Relaxed structures: WCl2Br2

One point defect at a time was put into WCl2Br2: Br vacancy (site 1 of 2); W-on-Br antisite (site 1 of 2). The perfect cell has 30 atoms. Its lattice was held, and the atoms relaxed.

WCl2Br2 (Immm), relaxed in r2SCAN+rVV10 (VASP):
{"group": "Immm", "cell": {"a": 6.705, "b": 7.985, "c": 9.4}, "sites": [["Br", "4i", 0, 0, 0.2744], ["Br", "4j", 0, 0.5, 0.1856], ["Cl", "8n", 0.2335, 0.2861, 0.5], ["W", "4f", 0.1979, 0, 0.5]]}

WCl2Br2 (Immm), relaxed in rev-vdW-DF2 (VASP):
{"group": "Immm", "cell": {"a": 6.72, "b": 8.002, "c": 9.341}, "sites": [["Br", "4i", 0, 0, 0.2275], ["Br", "4j", 0, 0.5, 0.3127], ["Cl", "8n", 0.2331, 0.2868, 0], ["W", "4e", 0.1996, 0, 0]]}

A neutral Br vacancy (site 1 of 2) in WCl2Br2 (Immm), 30-atom cell, spin-polarized, relaxed in r2SCAN+rVV10 (VASP):
{"group": "Imm2", "cell": {"a": 7.985, "b": 20.114, "c": 9.4}, "sites": [["Br", "2a", 0, 0, 0.7609], ["Br", "2b", 0, 0.5, 0.1915], ["Br", "2b", 0, 0.5, 0.82], ["Br", "4d", 0, 0.1598, 0.1866], ["Br", "4d", 0, 0.1742, 0.8024], ["Br", "4d", 0, 0.3305, 0.2254], ["Br", "4d", 0, 0.3356, 0.7786], ["Cl", "8e", 0.2152, 0.2459, 0.5054], ["Cl", "8e", 0.2154, 0.0888, 0.5019], ["Cl", "8e", 0.2173, 0.4222, 0.4997], ["W", "4d", 0, 0.0598, 0.9922], ["W", "4d", 0, 0.2641, 0.996], ["W", "4d", 0, 0.3997, 0.0049]]}

A neutral Br vacancy (site 1 of 2) in WCl2Br2 (Immm), 30-atom cell, spin-polarized, relaxed in rev-vdW-DF2 (VASP):
{"group": "Imm2", "cell": {"a": 8.002, "b": 20.16, "c": 9.341}, "sites": [["Br", "2a", 0, 0, 0.1812], ["Br", "2a", 0, 0, 0.8064], ["Br", "2b", 0, 0.5, 0.2417], ["Br", "4d", 0, 0.1646, 0.2227], ["Br", "4d", 0, 0.1696, 0.7721], ["Br", "4d", 0, 0.326, 0.1997], ["Br", "4d", 0, 0.3403, 0.812], ["Cl", "8e", 0.2144, 0.2543, 0.495], ["Cl", "8e", 0.2148, 0.411, 0.4985], ["Cl", "8e", 0.2167, 0.0774, 0.4997], ["W", "4d", 0, 0.0999, 0.9945], ["W", "4d", 0, 0.2366, 0.0033], ["W", "4d", 0, 0.4398, 0.0083]]}

A neutral W-on-Br antisite (site 1 of 2) in WCl2Br2 (Immm), 30-atom cell, spin-polarized, relaxed in r2SCAN+rVV10 (VASP):
{"group": "Imm2", "cell": {"a": 7.985, "b": 20.114, "c": 9.4}, "sites": [["Br", "2a", 0, 0, 0.8213], ["Br", "2b", 0, 0.5, 0.1698], ["Br", "2b", 0, 0.5, 0.7944], ["Br", "4d", 0, 0.1728, 0.8132], ["Br", "4d", 0, 0.1739, 0.2004], ["Br", "4d", 0, 0.334, 0.7622], ["Br", "4d", 0, 0.3399, 0.213], ["Cl", "8e", 0.2079, 0.0848, 0.4719], ["Cl", "8e", 0.214, 0.4164, 0.5114], ["Cl", "8e", 0.2156, 0.2418, 0.5054], ["W", "2a", 0, 0, 0.25], ["W", "4d", 0, 0.0717, 0.0447], ["W", "4d", 0, 0.2714, 0.988], ["W", "4d", 0, 0.4028, 0.9834]]}

A neutral W-on-Br antisite (site 1 of 2) in WCl2Br2 (Immm), 30-atom cell, spin-polarized, relaxed in rev-vdW-DF2 (VASP):
{"group": "Imm2", "cell": {"a": 8.002, "b": 20.16, "c": 9.341}, "sites": [["Br", "2a", 0, 0, 0.1787], ["Br", "2b", 0, 0.5, 0.2087], ["Br", "2b", 0, 0.5, 0.8295], ["Br", "4d", 0, 0.1719, 0.1872], ["Br", "4d", 0, 0.1748, 0.7982], ["Br", "4d", 0, 0.3335, 0.2406], ["Br", "4d", 0, 0.3402, 0.7856], ["Cl", "8e", 0.207, 0.0845, 0.5299], ["Cl", "8e", 0.2141, 0.4171, 0.4871], ["Cl", "8e", 0.2145, 0.2416, 0.4957], ["W", "2a", 0, 0, 0.7442], ["W", "4d", 0, 0.0718, 0.9528], ["W", "4d", 0, 0.2711, 0.0117], ["W", "4d", 0, 0.4033, 0.018]]}
